Relaxed point defects in LaPSeSr (P4/mmm)

Each is one defect in a periodic cell, named by the atoms that it adds and removes. Nearby atoms may have rearranged, and its site needn't be the most stable one. Unless it was free, the lattice is the bulk crystal's, which may come from another functional.

P in place of one Sr atom (La12P13Se12Sr11, charge -3), loosely relaxed in r2SCAN:
48
Lattice="-4.3354 -8.6709 -6.2119 4.3354 -8.6709 6.2119 -8.6709 4.3354 6.2119" pbc="T T T"
La -4.274 -8.623 -6.093
Sr -2.176 -10.752 -3.057
Se -4.42 -8.701 -3.052
Sr -6.479 -6.501 -3.05
La -4.336 -13.005 0.025
P -2.174 -10.861 0.037
La -8.696 -8.642 0.023
La -4.289 -8.601 -0.034
La -0.047 -8.631 0.004
La -4.327 -4.356 -0.013
La -0.043 -4.356 0
P -6.464 -2.171 0.045
P -2.161 -2.154 0.038
P -2.188 -15.181 0.056
La 0.035 -13.022 0.111
P -10.832 -6.51 0.061
P -6.491 -6.522 0.052
La -8.775 -4.233 0.123
P -2.155 -6.503 0.179
P -10.367 -2.27 1.46
Sr -6.518 -10.828 2.895
Se -4.322 -12.986 3.112
Se -4.325 -8.697 3.127
Se -8.709 -8.647 3.104
Se -4.363 -4.329 3.146
Se 0.015 -4.333 3.149
Sr -6.609 -2.17 3.126
Sr -2.186 -2.181 3.114
Se -4.356 -0.004 3.144
Se -0.064 -12.978 3.177
Sr 2.158 -10.896 3.163
Sr -2.168 -10.82 3.154
Se 0.015 -8.666 3.169
Sr -6.475 -6.555 3.159
Sr -2.182 -6.51 3.185
Sr 2.179 -6.502 3.158
Se -8.587 0.12 3.247
Se -8.56 -4.46 3.263
P -6.721 -10.8 5.67
La -4.361 -4.365 6.234
P -2.187 -2.186 6.152
La -0.027 -8.673 6.256
P -6.505 -6.514 6.295
P -2.165 -6.512 6.273
P -6.493 -2.179 6.261
La -4.459 -8.784 6.367
Se -4.362 -4.347 9.325
Sr -2.149 -6.461 9.372

P in place of one Sr atom (La12P13Se12Sr11, charge -2, atomic moments summing to 0.5 μB), loosely relaxed in r2SCAN:
48
Lattice="-4.3354 -8.6709 -6.2119 4.3354 -8.6709 6.2119 -8.6709 4.3354 6.2119" pbc="T T T"
La -4.318 -8.651 -6.093
Sr -2.185 -10.758 -3.076
Se -4.419 -8.694 -3.058
Sr -6.479 -6.495 -3.074
P -2.196 -10.834 0.027
La -4.292 -8.608 -0.032
La -0.042 -8.615 -0.001
P -6.5 -6.506 0.04
La -4.294 -4.362 -0.029
La -0.042 -4.358 -0.005
P -6.451 -2.178 0.026
P -2.161 -2.139 0.033
La -0.067 -12.94 0.078
P -10.827 -6.498 0.05
La -8.646 -4.323 0.125
P -2.157 -6.497 0.16
P -10.312 -2.348 1.539
Sr -6.518 -10.822 2.947
Se -0.028 -12.995 3.124
Sr 2.16 -10.877 3.149
Se -8.706 -8.657 3.124
Se -4.316 -8.701 3.139
Se -4.363 -4.33 3.143
Se 0.012 -4.329 3.148
Sr -6.601 -2.17 3.119
Sr -2.189 -2.182 3.121
Se -4.359 -0.004 3.146
Se -4.342 -12.985 3.151
Sr -2.162 -10.836 3.15
Se 0.007 -8.668 3.156
Sr -6.466 -6.564 3.163
Sr -2.177 -6.503 3.17
Sr 2.167 -6.503 3.153
Se -8.555 -4.472 3.227
Se -8.635 0.09 3.208
P -6.738 -10.728 5.822
La -4.367 -4.359 6.238
La -0.019 -4.34 6.238
P -2.192 -2.18 6.183
La -4.363 0.009 6.234
La -4.397 -8.76 6.347
La -0.014 -8.676 6.252
P -6.509 -6.511 6.281
P -2.19 -6.52 6.264
P 2.13 -6.501 6.259
P -6.506 -2.163 6.252
Sr -2.165 -6.477 9.371
Se -4.349 -4.332 9.355

P in place of one La atom (La11P13Se12Sr12, charge -2), loosely relaxed in r2SCAN:
48
Lattice="-4.3354 -8.6709 -6.2119 4.3354 -8.6709 6.2119 -8.6709 4.3354 6.2119" pbc="T T T"
Sr -6.444 -6.669 -3.186
Se -4.18 -8.673 -2.817
P -2.322 -2.004 -0.13
P -6.455 -10.872 -0.015
P -2.137 -10.903 0.023
La -8.62 -8.675 0.002
P -10.683 -6.669 0.025
P -6.47 -6.462 -0.008
P -2.126 -6.427 0.009
La -8.752 -4.356 -0.005
La -4.338 -4.322 -0.035
P -6.569 -2.219 -0.009
La -4.256 -8.67 0.051
P -1.567 0.014 0.521
Sr -2.102 -2.006 3.021
Se -4.289 -13.06 3.092
Se 0 -13.035 3.068
Sr -2.163 -10.871 3.097
Se -8.635 -8.702 3.122
Se -4.314 -8.671 3.134
Se -0.032 -8.67 3.091
Sr -10.822 -6.503 3.082
Sr -6.478 -6.491 3.079
Sr -2.154 -6.467 3.085
Se -8.662 -4.348 3.105
Se -4.295 -4.283 3.051
Se 0.007 -4.306 3.076
Sr -10.824 -2.174 3.071
Sr -6.528 -2.178 3.095
Se -8.671 0.033 3.131
Sr -6.501 -10.899 3.155
Se -4.437 -0.002 3.159
P 1.982 -6.647 6.094
P -6.37 -10.702 6.219
La -8.543 -8.743 6.184
La -4.333 -8.665 6.217
P -6.567 -6.495 6.167
P -2.228 -6.455 6.195
La 0.035 -4.369 6.191
La -8.677 -4.339 6.201
La -4.294 -4.303 6.188
P -6.567 -2.161 6.181
La -8.554 0.078 6.199
La -0.176 -8.68 6.283
Se -4.348 -4.323 9.151
Sr -6.488 -6.449 9.254
Sr -6.483 -2.213 9.265
Sr -2.214 -6.446 9.39

P in place of one La atom (La11P13Se12Sr12, charge -4), loosely relaxed in r2SCAN:
48
Lattice="-4.3354 -8.6709 -6.2119 4.3354 -8.6709 6.2119 -8.6709 4.3354 6.2119" pbc="T T T"
Sr -6.508 -6.56 -3.179
Se -4.429 -8.7 -2.886
La -0.064 -13.062 -0.021
P -2.158 -10.853 -0.005
La -4.37 -8.688 0.026
La -0.027 -8.673 -0.011
P -6.524 -6.552 0.015
P -2.172 -6.548 -0.008
La -4.372 -4.355 -0.029
La -8.707 -4.327 -0.009
La -0.039 -4.289 -0.019
P -11.504 -3.883 -0.01
P -2.341 -2.316 -0.018
Sr -10.916 -6.427 2.975
Sr -10.909 -2.284 2.976
Sr -2.19 -2.156 3.038
Se -0.031 -13.052 3.066
Se -4.316 -13.013 3.096
Sr 2.149 -10.85 3.144
Sr -2.178 -10.849 3.106
Se -8.707 -8.693 3.126
Se -4.353 -8.694 3.122
Se -0.028 -8.681 3.095
Sr -6.531 -6.546 3.116
Sr -2.188 -6.508 3.101
Sr 2.154 -6.533 3.137
Se -8.656 -4.352 3.118
Se -4.375 -4.357 3.07
Se -0.028 -4.33 3.078
Sr -6.525 -2.157 3.098
Se -8.703 -0.012 3.123
Se -4.376 0.01 3.079
Sr -6.596 -10.972 3.25
P -2.146 -10.824 6.204
P -6.283 -10.547 6.223
La 0.06 -8.677 6.211
La -4.295 -8.617 6.225
P -6.572 -6.508 6.195
P -2.17 -6.496 6.205
P 1.989 -6.382 6.192
La -4.375 -4.339 6.194
La -0.025 -4.326 6.197
P -6.565 -2.207 6.186
P -2.216 -2.221 6.227
La -4.336 -0.016 6.213
P -6.431 1.881 6.21
Se -4.451 -4.367 9.11
Sr -2.25 -6.421 9.436

P in place of one La atom (La11P13Se12Sr12, charge -1, atomic moments summing to 0.4 μB), loosely relaxed in r2SCAN:
48
Lattice="-4.3354 -8.6709 -6.2119 4.3354 -8.6709 6.2119 -8.6709 4.3354 6.2119" pbc="T T T"
Sr -6.456 -6.581 -3.105
Se -4.275 -8.671 -2.888
P -6.424 -10.877 0.003
P -2.095 -10.908 0.01
La -4.338 -8.665 0.035
La -0.056 -8.665 -0.012
P -6.45 -6.467 0.01
P -2.086 -6.419 0
La -8.823 -4.338 0.005
La -4.424 -4.337 -0.017
P -6.525 -2.216 -0.007
P -2.253 -1.947 -0.036
Se -4.317 -13.047 3.106
Se 0.006 -13.003 3.092
Sr -2.182 -10.858 3.095
Se -8.668 -8.702 3.14
Se -4.334 -8.668 3.121
Se -0.036 -8.67 3.092
Sr -10.849 -6.495 3.076
Sr -6.507 -6.498 3.094
Sr -2.175 -6.477 3.081
Se -8.682 -4.341 3.102
Se -4.326 -4.297 3.054
Se 0.016 -4.34 3.1
Sr -10.851 -2.175 3.075
Sr -6.534 -2.162 3.096
Sr -2.11 -2.094 3.094
Se -8.688 0.031 3.142
Se -4.358 -0.006 3.102
Sr -6.52 -10.885 3.165
P -6.358 -10.69 6.223
La -8.584 -8.717 6.207
La -0.172 -8.679 6.217
La -4.361 -8.647 6.219
P 2.05 -6.711 6.193
P -6.525 -6.487 6.183
P -2.172 -6.466 6.193
La -0.047 -4.352 6.211
La -4.361 -4.323 6.189
P -6.51 -2.164 6.188
La -4.341 -0.021 6.223
La -8.588 0.052 6.212
P -6.339 1.993 6.227
P 3.162 -8.656 6.339
Se -4.331 -4.333 9.133
Sr -6.482 -6.434 9.286
Sr -6.475 -2.234 9.296
Sr -2.21 -6.468 9.38

P in place of one La atom (La11P13Se12Sr12, charge -3, atomic moments summing to 0.5 μB), loosely relaxed in r2SCAN:
48
Lattice="-4.3354 -8.6709 -6.2119 4.3354 -8.6709 6.2119 -8.6709 4.3354 6.2119" pbc="T T T"
Sr -2.233 -10.809 -3.183
Sr -6.502 -6.558 -3.185
Sr -2.222 -6.568 -3.117
Se -4.375 -8.688 -2.937
La -0.106 -13.044 -0.01
P -2.164 -10.85 0.002
La -8.668 -8.664 -0.009
La -4.369 -8.68 0.002
La -0.006 -8.671 -0.001
P -6.518 -6.538 0.008
P -2.171 -6.545 0.003
La -8.69 -4.353 -0.015
La -4.366 -4.345 -0.014
La -0.043 -4.287 -0.002
P -2.336 -2.307 -0.02
Sr -2.174 -2.148 3.028
Se -4.341 -13.013 3.113
Se -0.025 -13.044 3.065
Sr -6.576 -10.918 3.124
Sr -2.179 -10.853 3.113
Sr 2.163 -10.836 3.148
Se -8.699 -8.692 3.129
Se -4.362 -8.699 3.126
Se -0.026 -8.683 3.095
Sr -6.531 -6.533 3.12
Sr -2.185 -6.509 3.106
Sr 2.161 -6.539 3.141
Se -4.366 -4.354 3.082
Se -8.685 -4.35 3.099
Se -0.03 -4.337 3.083
Sr -6.522 -2.168 3.106
Se -8.703 -0.021 3.109
Se -4.369 0.003 3.081
P -7.291 -12.562 6.168
P -2.157 -10.837 6.206
P -6.324 -10.646 6.227
La 0.065 -8.684 6.205
La -4.281 -8.628 6.225
P -6.563 -6.523 6.2
P -2.19 -6.519 6.205
P 1.988 -6.38 6.195
La -4.384 -4.343 6.199
La -0.029 -4.334 6.193
P -6.553 -2.196 6.194
P -2.221 -2.212 6.212
P -6.448 1.937 6.214
Se -4.399 -4.355 9.142
Sr -2.236 -6.46 9.385

Sr in place of one Se atom (La12P12Se11Sr13, charge +4), loosely relaxed in r2SCAN:
48
Lattice="-4.3354 -8.6709 -6.2119 4.3354 -8.6709 6.2119 -8.6709 4.3354 6.2119" pbc="T T T"
Sr -4.434 -7.538 -2.199
P -2.365 -6.785 -0.219
P -6.385 -6.687 -0.191
P -2.199 -10.918 -0.017
P -10.841 -6.51 0.017
La -8.707 -4.283 -0.009
La -4.342 -4.329 0.018
P -6.489 -2.264 0.015
P -2.131 -2.245 -0.014
La -4.301 -8.928 0.598
Sr -2.639 -14.877 2.873
Sr -2.292 -2.312 3.031
Sr -10.376 -1.945 2.994
Se 0.011 -13.278 3.1
Se -4.476 -12.775 3.062
Sr 2.134 -10.877 3.075
Se -8.684 -8.686 3.06
Se -0.007 -8.703 3.059
Sr -10.736 -6.601 3.092
Sr -6.524 -6.542 3.118
Sr -2.133 -6.532 3.094
Se -8.667 -4.375 3.059
Se -4.351 -4.437 3.07
Se -0.007 -4.301 3.054
Sr -6.436 -2.193 3.096
Se -4.258 -0.008 3.062
Se -8.485 0.142 3.145
Sr -2.08 -10.904 3.183
Sr -6.628 -10.809 3.161
Se -4.32 -8.722 3.371
La -0.048 -4.294 6.1
P -2.145 -2.167 6.116
La -4.304 -0.002 6.131
La -8.662 -8.707 6.192
La 0.011 -8.674 6.166
P -6.515 -6.603 6.208
P 2.21 -6.61 6.2
P -2.121 -6.529 6.193
La -8.666 -4.367 6.163
La -4.374 -4.336 6.165
P -6.519 -2.235 6.171
La -8.574 0.081 6.208
P -6.573 -10.97 6.287
La -4.249 -8.579 6.303
Se -4.375 -4.359 9.22
Sr -6.536 -2.18 9.247
Sr -2.112 -6.419 9.278
La -4.361 -4.35 12.141

Sr in place of one P atom (La12P11Se12Sr13, charge +4, atomic moments summing to 0.2 μB), relaxed in r2SCAN:
48
Lattice="-4.3354 -8.6709 -6.2119 4.3354 -8.6709 6.2119 -8.6709 4.3354 6.2119" pbc="T T T"
Se -4.209 -8.563 -3.284
Sr -6.454 -6.533 -3.249
Sr -2.163 -6.301 -2.506
La -8.184 -4.664 -0.211
La -0.14 -12.832 -0.078
P -6.353 -6.65 -0.08
P -2.307 -2.281 -0.062
P -6.484 -10.805 -0.041
P -2.145 -10.805 -0.04
La -4.266 -8.726 0.044
P -10.842 -6.164 -0.033
La -4.329 -4.35 0.076
P -2.128 -6.448 0.238
Sr -10.829 -3.252 0.892
Se -8.764 -4.198 2.932
Se 0.012 -13.039 3.015
Sr -6.498 -10.822 2.984
Se -4.306 -12.987 3.057
Sr -2.152 -10.811 3.092
Se -8.652 -8.653 3.055
Se -4.345 -8.656 3.114
Se 0.005 -8.646 3.096
Sr -10.809 -6.483 3.067
Sr -6.51 -6.482 3.096
Se -4.358 -4.298 3.098
Se 0.012 -4.271 3.091
Sr -6.525 -2.122 3.059
Sr -2.162 -2.129 3.095
Se -8.694 0.028 3.069
Se -4.335 0.03 3.082
Sr -2.16 -6.462 3.189
La 3.843 -8.957 5.988
P -6.523 -6.497 6.148
P 2.21 -6.509 6.142
P -2.253 -10.832 6.175
La -0.101 -8.645 6.19
La -4.22 -8.466 6.181
P -2.161 -6.469 6.229
La -4.363 -4.281 6.171
La -0.002 -4.311 6.173
P -6.512 -2.115 6.172
La -4.297 -0.067 6.16
La -8.63 -4.292 6.255
La -8.614 -0.003 6.27
Sr -6.558 -6.521 9.203
Sr -2.164 -6.452 9.32
Se -4.362 -4.316 9.259
Sr -6.509 -2.129 9.283

La in place of one Se atom (La13P12Se11Sr12, charge +3, atomic moments summing to 0.6 μB), loosely relaxed in r2SCAN:
48
Lattice="-4.3354 -8.6709 -6.2119 4.3354 -8.6709 6.2119 -8.6709 4.3354 6.2119" pbc="T T T"
Sr -2.175 -10.777 -3.092
La -5.922 -8.655 -1.807
P -6.402 -10.755 -0.153
P -6.426 -6.565 -0.149
La -4.321 -4.377 -0.095
P -2.123 -2.18 -0.099
P -2.081 -10.861 0.014
P -10.842 -6.465 0.005
P -2.089 -6.51 0.008
La -8.697 -4.275 -0.013
P -6.431 -2.199 0.013
La -3.882 -8.698 0.471
Sr -2.314 -14.752 2.778
Sr -2.296 -2.573 2.781
Se -4.406 -4.482 3.047
Se 0.075 -13.042 3.057
Se -4.421 -12.856 3.064
Sr -6.534 -10.769 3.087
Se 0.041 -8.688 3.069
Se -8.718 -8.644 3.084
Sr -6.531 -6.553 3.085
Se -8.655 -4.348 3.07
Se 0.064 -4.312 3.059
Sr -10.786 -2.19 3.107
Sr -6.463 -2.202 3.077
Se -8.612 -0.019 3.112
Se -4.176 0.003 3.086
Sr -2.075 -10.846 3.185
Sr -2.073 -6.511 3.171
Se -4.275 -8.67 3.278
La 0.045 -8.679 6.132
P 2.212 -6.487 6.114
La 0.015 -4.305 6.117
La -8.663 0 6.145
P -6.48 -10.863 6.214
La -8.595 -8.675 6.172
P -6.426 -6.511 6.169
P -2.091 -6.485 6.226
La -8.561 -4.362 6.186
La -4.321 -4.4 6.161
P -6.447 -2.181 6.17
La -4.266 -8.682 6.288
La -4.565 0.025 6.313
Sr -6.454 -6.51 9.253
Sr -2.128 -6.483 9.289
Se -4.294 -4.324 9.259
Sr -6.496 -2.19 9.258
La -4.336 -4.313 12.273

La in place of one Se atom (La13P12Se11Sr12, charge +5), loosely relaxed in r2SCAN:
48
Lattice="-4.3354 -8.6709 -6.2119 4.3354 -8.6709 6.2119 -8.6709 4.3354 6.2119" pbc="T T T"
La -4.466 -7.393 -1.932
P -2.431 -6.789 -0.231
P -6.381 -6.639 -0.197
P -2.16 -10.943 -0.02
P -10.841 -6.499 0.01
La -8.731 -4.279 -0.029
P -6.495 -2.249 0.021
P -2.118 -2.214 -0.013
La -4.324 -4.199 0.075
La -4.263 -9.104 0.661
Sr -2.659 -14.914 2.787
Sr -10.376 -1.993 2.936
Se -4.463 -12.774 3.046
Se -8.682 -8.678 3.042
Se -0.01 -8.708 3.041
Se -0.009 -4.301 3.031
Sr -2.267 -2.28 3.047
Se 0 -13.311 3.118
Sr 2.138 -10.881 3.079
Sr -6.64 -10.815 3.147
Sr -10.738 -6.588 3.084
Sr -6.507 -6.558 3.114
Sr -2.138 -6.537 3.093
Se -8.643 -4.391 3.057
Se -4.34 -4.426 3.076
Sr -6.443 -2.185 3.106
Se -4.271 -0.015 3.059
Sr -2.063 -10.914 3.2
Se -8.51 0.13 3.152
Se -4.315 -8.731 3.401
La -0.004 -8.672 6.146
P 2.192 -6.576 6.138
La -0.056 -4.358 6.069
P -2.138 -2.139 6.11
La -4.339 -0.045 6.134
P -6.548 -10.946 6.243
La -8.635 -8.746 6.151
P -6.521 -6.573 6.204
P -2.137 -6.517 6.188
La -8.632 -4.405 6.169
La -4.368 -4.345 6.173
P -6.526 -2.211 6.164
La -8.559 0.088 6.196
La -4.257 -8.599 6.321
Se -4.379 -4.365 9.227
Sr -6.535 -2.18 9.224
Sr -2.119 -6.426 9.276
La -4.355 -4.33 12.153

La in place of one Se atom (La13P12Se11Sr12, charge -1), loosely relaxed in r2SCAN:
48
Lattice="-4.3354 -8.6709 -6.2119 4.3354 -8.6709 6.2119 -8.6709 4.3354 6.2119" pbc="T T T"
La -4.355 -8.686 -6.086
La -4.335 -8.671 -3.109
Sr -6.616 -6.399 -3.112
La -4.318 -8.658 -0.124
P -2.193 -15.144 0.009
La -4.339 -12.984 -0.022
La 0.008 -13.031 0.019
P -2.137 -10.866 -0.016
P -10.809 -6.526 0.019
P -6.531 -6.484 -0.024
P -2.134 -6.477 0
La -4.344 -4.356 -0.022
La -8.69 -4.327 0.016
La 0.009 -4.321 0.016
P -2.202 -2.202 -0.003
Se -4.327 -8.672 3.01
Se -4.358 -12.969 3.102
Se -0.003 -13.043 3.105
Sr -6.5 -10.839 3.105
Sr -2.164 -10.827 3.086
Sr 2.165 -10.835 3.116
Se -8.648 -8.711 3.105
Se 0 -8.673 3.103
Sr -10.726 -6.608 3.105
Sr -6.503 -6.526 3.083
Sr -2.162 -6.508 3.092
Sr 2.162 -6.519 3.123
Se -4.369 -4.373 3.11
Se -8.689 -4.335 3.112
Se 0.004 -4.301 3.102
Sr -2.278 -2.275 3.089
Sr -6.503 -2.169 3.105
Sr -10.726 -2.062 3.117
Se -8.635 0.037 3.096
Se -4.317 -0.004 3.095
P -6.476 -10.812 6.245
P -2.171 -10.83 6.209
La -4.329 -8.664 6.184
La 0.012 -8.668 6.217
P -6.497 -6.507 6.21
P -2.174 -6.503 6.209
La -8.674 -4.334 6.201
La -4.345 -4.346 6.234
P -6.493 -2.175 6.213
P -2.194 -2.199 6.174
La -4.312 -0.008 6.189
Sr -2.165 -6.483 9.337
Se -4.339 -4.335 9.408

La in place of one Se atom (La13P12Se11Sr12, charge -3), relaxed in r2SCAN:
48
Lattice="-4.3354 -8.6709 -6.2119 4.3354 -8.6709 6.2119 -8.6709 4.3354 6.2119" pbc="T T T"
La -4.301 -8.643 -6.001
La -4.721 -9.005 -3.144
Sr -6.576 -6.327 -3.118
La -4.294 -8.652 -0.2
P -2.193 -15.126 0.018
La -4.325 -12.961 -0.023
La 0.017 -13.014 0.024
P -2.123 -10.849 -0.015
La -8.653 -8.669 -0.016
P -10.778 -6.505 0.012
P -6.528 -6.488 -0.046
P -2.083 -6.439 0.018
La -4.319 -4.363 -0.031
La -8.665 -4.305 0.014
La 0.008 -4.295 0.022
P -2.214 -2.207 0.034
Se -4.318 -8.676 3.032
Se 0.016 -12.957 3.11
Se -4.357 -12.942 3.099
Sr -6.504 -10.823 3.094
Sr -2.156 -10.801 3.076
Sr 2.195 -10.829 3.148
Se -8.667 -8.703 3.109
Se 0.025 -8.658 3.108
Sr -6.533 -6.588 3.069
Sr -10.707 -6.511 3.099
Sr -2.161 -6.52 3.08
Sr 2.174 -6.494 3.135
Se -4.482 -4.496 3.111
Se -8.589 -4.323 3.113
Se 0.015 -4.239 3.109
Sr -2.465 -2.477 3.118
Sr -6.482 -2.152 3.105
Sr -10.784 -2.135 3.101
Se -8.636 0.022 3.101
Se -4.243 0.011 3.095
P -6.424 -10.764 6.187
P -2.14 -10.826 6.208
La -4.308 -8.664 6.181
La 0.04 -8.67 6.224
P -6.493 -6.504 6.226
P -2.138 -6.484 6.209
La -8.665 -4.318 6.195
P -6.493 -2.162 6.219
P -2.211 -2.207 6.166
La -4.327 -4.334 6.256
Sr -2.156 -6.479 9.345
Se -4.335 -4.328 9.362

La in place of one Se atom (La13P12Se11Sr12, charge +4, atomic moments summing to 0.3 μB), relaxed in r2SCAN:
48
Lattice="-4.3354 -8.6709 -6.2119 4.3354 -8.6709 6.2119 -8.6709 4.3354 6.2119" pbc="T T T"
La -5.897 -8.627 -1.838
P -6.397 -10.697 -0.169
P -6.44 -6.575 -0.167
La -4.303 -4.384 -0.088
P -2.129 -2.172 -0.088
P -2.103 -10.863 0.008
P -10.85 -6.459 0.002
P -2.129 -6.515 -0.001
La -8.696 -4.279 -0.012
P -6.446 -2.199 0.015
La -3.858 -8.72 0.537
Sr -2.346 -14.712 2.774
Sr -2.318 -2.594 2.792
Se 0.075 -13.045 3.061
Se -4.44 -12.831 3.063
Sr -6.551 -10.764 3.087
Se 0.034 -8.69 3.06
Se -8.718 -8.648 3.081
Sr -6.538 -6.563 3.076
Sr -10.833 -6.452 3.109
Se -4.415 -4.497 3.056
Se -8.648 -4.348 3.068
Se 0.062 -4.315 3.053
Sr -10.775 -2.185 3.098
Sr -6.457 -2.199 3.082
Se -8.605 -0.016 3.12
Se -4.15 0.008 3.081
Sr -2.072 -10.856 3.187
Sr -2.075 -6.507 3.171
Se -4.278 -8.673 3.317
La 0.063 -8.688 6.13
P 2.201 -6.483 6.12
La 0.034 -4.32 6.11
La -8.647 -0.001 6.142
P -6.496 -10.869 6.213
La -8.571 -8.691 6.167
P -6.448 -6.504 6.168
P -2.107 -6.466 6.227
La -8.531 -4.37 6.174
La -4.319 -4.416 6.168
P -6.457 -2.171 6.171
La -4.256 -8.691 6.313
La -4.559 0.025 6.31
Se -4.295 -4.326 9.243
Sr -6.449 -6.513 9.256
Sr -2.126 -6.481 9.296
Sr -6.49 -2.194 9.262
La -4.316 -4.32 12.24

La in place of one P atom (La13P11Se12Sr12, charge +2), loosely relaxed in r2SCAN:
48
Lattice="-4.3354 -8.6709 -6.2119 4.3354 -8.6709 6.2119 -8.6709 4.3354 6.2119" pbc="T T T"
Se -4.27 -8.613 -3.208
Sr -6.504 -6.494 -3.144
Sr -2.161 -6.49 -2.782
La -4.287 -13.016 -0.029
La -0.094 -12.936 -0.002
P -2.126 -10.866 -0.008
La -4.337 -8.66 -0.006
P -6.53 -6.478 -0.01
La -8.59 -4.415 -0.014
La -4.39 -4.33 0.017
P -2.208 -2.221 -0.027
La -0.254 -0.278 -0.015
P -2.172 -6.515 0.092
Sr -6.493 -10.84 2.773
Se -8.718 -0.042 3.02
Se -4.337 -12.994 3.059
Se 0.012 -13.018 3.125
Sr -2.159 -10.843 3.131
Se -8.646 -8.684 3.085
Se 0.005 -8.671 3.114
Sr -10.817 -6.503 3.069
Sr -6.517 -6.497 3.123
Sr -2.153 -6.494 3.115
Se -8.686 -4.317 3.122
Se -4.337 -4.341 3.105
Se 0.009 -4.325 3.096
Sr -6.505 -2.165 3.08
Sr -2.176 -2.174 3.085
Se -4.327 0.003 3.095
Se -4.381 -8.716 3.172
P -2.151 -2.152 6.107
La -6.49 -10.944 6.211
P -2.185 -10.804 6.211
La -0.014 -8.674 6.214
La -4.09 -8.418 6.209
P -6.465 -6.504 6.213
P -2.143 -6.453 6.223
P 2.179 -6.548 6.198
La -8.63 -4.34 6.234
La -4.365 -4.288 6.168
P -6.495 -2.17 6.204
La -8.631 -0.047 6.245
La -4.365 0.014 6.181
P -6.538 2.153 6.193
Sr -6.511 -6.512 9.266
Sr -2.151 -6.495 9.348
Sr -6.49 -2.165 9.326
Se -4.27 -4.285 9.405

La in place of one P atom (La13P11Se12Sr12, charge +6), loosely relaxed in r2SCAN:
48
Lattice="-4.3354 -8.6709 -6.2119 4.3354 -8.6709 6.2119 -8.6709 4.3354 6.2119" pbc="T T T"
Se -4.158 -8.547 -3.362
Sr -6.453 -6.53 -3.257
Sr -2.157 -6.248 -2.547
La -8.066 -4.667 -0.233
P -2.124 -15.154 -0.068
P -6.473 -10.801 -0.087
P -6.315 -6.681 -0.09
P -2.34 -2.295 -0.062
La -0.171 -12.799 -0.038
P -2.134 -10.798 -0.026
P -10.837 -6.095 -0.013
La -4.23 -8.728 0.086
La 0.054 -8.606 0.085
La -4.308 -4.382 0.084
La 0.022 -4.372 0.062
P -2.123 -6.468 0.218
La -10.819 -3.552 0.86
Sr -6.492 -10.821 2.857
Se -8.812 -4.189 2.869
Se -0.006 -13.024 3.024
Se -4.319 -12.962 3.083
Sr -2.15 -10.793 3.111
Se -8.63 -8.669 3.079
Se 0.009 -8.632 3.115
Sr -10.808 -6.551 3.137
Sr -6.504 -6.493 3.112
Se -4.377 -4.299 3.098
Se -0.003 -4.266 3.085
Sr -6.525 -2.112 3.077
Sr -2.181 -2.136 3.078
Se -4.335 0.046 3.087
Se -8.674 0.064 3.092
Se -4.362 -8.672 3.155
Sr -2.168 -6.458 3.188
La 3.719 -8.934 5.957
La -4.265 -0.093 6.145
P -2.287 -10.818 6.194
La -0.123 -8.642 6.196
La -4.187 -8.412 6.218
P -6.531 -6.523 6.157
P -2.165 -6.444 6.237
La -4.381 -4.271 6.156
La -0.013 -4.31 6.164
P -6.514 -2.104 6.176
Sr -6.565 -6.513 9.204
Sr -2.154 -6.43 9.314
Se -4.336 -4.284 9.287
Sr -6.514 -2.115 9.275

La in place of one P atom (La13P11Se12Sr12, charge -2), relaxed in r2SCAN:
48
Lattice="-4.3354 -8.6709 -6.2119 4.3354 -8.6709 6.2119 -8.6709 4.3354 6.2119" pbc="T T T"
Se -4.362 -8.701 -3.072
Sr -6.482 -6.515 -3.149
Sr -2.162 -6.507 -2.968
La -0.192 -12.899 0.002
P -2.181 -10.807 -0.008
La -4.332 -8.674 -0.005
P -10.821 -6.476 -0.009
P -6.475 -6.533 -0.007
P -2.145 -6.488 0.029
La -8.474 -4.45 -0.011
La -4.32 -4.329 -0.019
P -6.445 -2.155 0.012
P -2.178 -2.178 -0.007
La -0.144 -0.121 -0.014
Sr -6.505 -10.841 2.956
Se -4.303 -13.019 3.055
Se -0.026 -12.997 3.146
Sr -2.181 -10.827 3.133
Se -8.695 -8.656 3.059
Se 0.007 -8.673 3.095
Se -4.303 -8.644 3.061
Sr -10.832 -6.47 3.065
Sr -6.501 -6.538 3.13
Sr -2.154 -6.496 3.099
Se -8.638 -4.352 3.141
Se -4.343 -4.343 3.099
Se 0.013 -4.329 3.101
Sr -6.515 -2.161 3.078
Sr -2.176 -2.177 3.099
Se -4.334 0.003 3.104
Se -8.647 0.023 3.15
La -6.521 -10.867 6.204
La -0.001 -8.674 6.206
La -4.184 -8.557 6.209
P -6.517 -6.533 6.205
P -2.152 -6.497 6.204
P 2.112 -6.523 6.184
La -8.652 -4.325 6.196
La -4.371 -4.338 6.205
La -0.006 -4.339 6.222
P -6.495 -2.169 6.204
P -2.185 -2.183 6.169
La -8.626 -0.009 6.204
La -4.345 -0.007 6.215
Sr -6.508 -6.532 9.272
Sr -2.158 -6.477 9.349
Se -4.356 -4.362 9.255
Sr -6.483 -2.174 9.329
